Relaxed structures: I-4 Ni3P(110) on R-3m Sb(0001)

3 cells of Ni3P(110) on 5 of Sb(0001), with [001] along [1-210]; the film is strained by +0.3% and −0.1% in the plane and +0.1% along its normal. The learned potential PET-MAD placed the film on the substrate, for up to three pairs of terminations. DFT then relaxed up to 6 Å on each side of the interface, with the rest of the substrate held and the rest of the film rigid, and the same atoms of each slab alone.

The interface (72 Ni, 24 P and 40 Sb atoms), relaxed in r2SCAN+rVV10:
136
Lattice="4.3296 0 0 -2.1648 18.7479 0 0 0 40.32" pbc="T T F"
Sb 0.001 0.005 7.237
Sb 2.166 3.755 7.237
Sb 0.001 7.504 7.237
Sb 2.166 11.254 7.237
Sb 0.001 15.004 7.237
Sb 2.168 1.255 8.739
Sb 0.003 5.004 8.739
Sb 2.168 8.754 8.739
Sb 0.003 12.503 8.739
Sb 2.168 16.253 8.739
Sb 0.005 2.503 11.059
Sb 2.17 6.253 11.059
Sb 0.005 10.002 11.059
Sb 2.17 13.752 11.059
Sb 0.005 17.502 11.059
Sb 0 0 12.548
Sb 2.165 3.75 12.548
Sb 0 7.499 12.548
Sb 2.165 11.249 12.548
Sb 0 14.998 12.548
Sb 2.165 1.25 14.81
Sb 0 5 14.81
Sb 2.165 8.749 14.81
Sb 0 12.499 14.81
Sb 2.165 16.248 14.81
Sb 2.187 6.248 16.315
Sb 2.166 13.767 16.32
Sb 0.001 2.506 16.359
Sb -0.029 9.989 16.359
Sb -0.006 17.489 16.365
Sb 0.193 7.53 18.421
Sb -2.156 18.719 18.416
Sb 2.039 11.333 18.498
Sb -0.213 14.956 18.598
Sb 2.326 3.826 19.227
Sb 2.399 8.829 19.841
Sb 1.949 16.278 20.046
Sb 2.194 1.087 20.079
Sb -0.24 12.405 20.186
Sb 0.215 5.436 20.605
Ni 2.338 4.737 21.848
Ni 1.165 2.307 22.224
Ni 3.242 8.594 22.205
Ni 0.029 11.018 22.338
Ni 1.223 14.825 22.264
Ni 3.18 0.746 22.439
Ni 2.188 17.171 22.358
Ni 1.04 6.967 22.521
Ni -1.032 13.251 22.493
P 3.328 2.937 22.646
P 1.082 9.183 22.628
P -0.927 15.419 22.704
P 1.015 0.227 23.038
P 3.168 6.517 23.078
P 1.169 12.748 23.055
Ni 0.141 4.667 23.316
Ni 2.262 10.868 23.448
Ni 0.098 17.184 23.474
Ni 0.022 1.951 24.348
Ni 2.176 8.23 24.36
Ni 0.091 14.445 24.398
Ni 2.138 3.242 24.459
Ni -0.055 9.487 24.503
Ni 2.185 15.731 24.534
Ni 2.159 5.598 24.804
Ni 0.05 11.866 24.803
Ni 2.161 18.105 24.816
Ni 2.188 0.625 24.899
Ni 0.025 6.834 24.927
Ni 2.259 13.085 24.94
Ni 0.07 4.214 25.748
Ni 2.246 10.44 25.819
Ni 0.108 16.706 25.835
P 3.201 2.34 26.132
P 1.029 8.574 26.144
P -1.077 14.829 26.166
Ni 1.018 1.933 26.717
P 3.36 5.888 26.683
Ni 3.185 8.172 26.72
P 1.221 12.136 26.688
Ni 1.075 14.424 26.735
P -0.964 18.405 26.67
Ni 3.373 0.238 27.074
Ni 2.183 4.084 27.061
Ni 1.211 6.475 27.09
Ni 0.025 10.331 27.088
Ni -0.917 12.722 27.097
Ni 2.21 16.593 27.097
Ni 3.385 2.303 28.409
Ni 1.22 8.553 28.409
Ni -0.945 14.802 28.409
Ni 0.016 4.714 28.46
Ni 2.181 10.963 28.46
Ni 0.016 17.212 28.46
Ni 1.04 0.63 28.78
P 1.197 2.904 28.824
Ni 3.205 6.879 28.78
P -0.968 9.153 28.824
Ni 1.04 13.129 28.78
P 1.197 15.403 28.824
P 3.2 0.228 29.353
P 1.035 6.478 29.353
P -1.13 12.727 29.353
Ni 2.245 4.601 29.686
Ni 0.08 10.85 29.686
Ni 2.245 17.099 29.686
Ni 2.183 1.974 30.59
Ni 0.018 8.223 30.59
Ni 2.183 14.472 30.59
Ni 0.023 3.197 30.714
Ni 2.188 9.446 30.714
Ni 0.023 15.695 30.714
Ni 0.016 5.591 31.017
Ni 2.18 11.84 31.017
Ni 0.016 18.089 31.017
Ni 0.041 0.599 31.076
Ni 2.205 6.849 31.076
Ni 0.041 13.098 31.076
Ni 2.297 4.299 32.074
Ni 0.132 10.548 32.074
Ni 2.297 16.797 32.074
P 1.153 2.468 32.55
P 3.318 8.717 32.55
P 1.153 14.966 32.55
Ni 3.304 1.931 32.864
Ni 1.139 8.18 32.864
Ni -1.026 14.429 32.864
P 1.224 6.002 32.971
P -0.941 12.252 32.971
P 1.224 18.501 32.971
Ni 1.231 0.377 33.141
Ni 0.056 4.224 33.098
Ni 3.396 6.626 33.141
Ni 2.22 10.473 33.098
Ni 1.231 12.875 33.141
Ni 0.056 16.722 33.098

The strained slab of I-4 Ni3P(110) alone (72 Ni and 24 P atoms), relaxed in r2SCAN+rVV10:
96
Lattice="4.3296 0 0 -2.1648 18.7479 0 0 0 24" pbc="T T F"
Ni 1.215 2.163 6.608
Ni 2.214 4.581 6.647
Ni -0.949 8.412 6.607
Ni 0.049 10.83 6.646
Ni 1.216 14.661 6.608
Ni 2.214 17.079 6.647
P 3.381 2.806 6.758
P 1.217 9.055 6.758
P -0.948 15.305 6.759
Ni 3.306 0.635 6.89
Ni 1.142 6.885 6.89
Ni -1.022 13.134 6.89
P 1.161 0.074 7.177
P 3.326 6.323 7.178
P 1.162 12.572 7.176
Ni 0.137 4.499 7.662
Ni 2.303 10.748 7.661
Ni 0.137 16.998 7.662
Ni 0.039 1.945 8.668
Ni 2.179 3.191 8.725
Ni 2.204 8.195 8.668
Ni 0.015 9.441 8.724
Ni 0.039 14.444 8.668
Ni 2.179 15.69 8.725
Ni 2.187 5.587 9.021
Ni 0.022 11.837 9.021
Ni 2.187 18.085 9.021
Ni 2.188 0.583 9.139
Ni 0.023 6.832 9.14
Ni 2.188 13.082 9.139
Ni 0.1 4.209 10.053
Ni 2.265 10.458 10.053
Ni 0.1 16.708 10.053
P 3.221 2.342 10.4
P 1.056 8.591 10.4
P -1.109 14.841 10.4
P 3.368 5.898 10.9
P 1.204 12.148 10.9
P -0.961 18.397 10.9
Ni 1.056 1.926 10.971
Ni 3.221 8.175 10.971
Ni 1.057 14.424 10.971
Ni 3.39 0.227 11.312
Ni 2.203 4.092 11.335
Ni 1.225 6.476 11.312
Ni 0.038 10.341 11.335
Ni -0.939 12.725 11.312
Ni 2.203 16.59 11.335
Ni 3.393 2.299 12.645
Ni 1.228 8.548 12.645
Ni -0.937 14.797 12.645
Ni 0.025 4.709 12.697
Ni 2.189 10.959 12.697
Ni 0.025 17.208 12.697
Ni 1.049 0.625 13.017
Ni 3.214 6.875 13.017
Ni 1.049 13.124 13.017
P 1.205 2.899 13.061
P -0.96 9.149 13.061
P 1.205 15.398 13.061
P 3.208 0.224 13.589
P 1.043 6.473 13.589
P -1.122 12.722 13.589
Ni 2.253 4.596 13.922
Ni 0.088 10.845 13.922
Ni 2.253 17.095 13.922
Ni 2.191 1.969 14.826
Ni 0.026 8.218 14.826
Ni 2.191 14.467 14.826
Ni 0.031 3.192 14.951
Ni 2.196 9.441 14.951
Ni 0.031 15.691 14.951
Ni 0.049 0.595 15.313
Ni 0.024 5.586 15.254
Ni 2.214 6.844 15.313
Ni 2.189 11.835 15.254
Ni 0.049 13.093 15.313
Ni 0.024 18.085 15.254
Ni 2.305 4.294 16.31
Ni 0.14 10.543 16.31
Ni 2.305 16.793 16.31
P 1.161 2.463 16.787
P -1.004 8.712 16.787
P 1.161 14.962 16.787
Ni 3.312 1.926 17.1
Ni 1.147 8.175 17.1
Ni -1.018 14.425 17.1
P 1.232 5.998 17.207
P -0.933 12.247 17.207
P 1.232 18.496 17.207
Ni 0.064 4.219 17.334
Ni 2.229 10.468 17.334
Ni 0.064 16.718 17.334
Ni 1.24 0.372 17.378
Ni 3.405 6.621 17.378
Ni 1.24 12.87 17.378
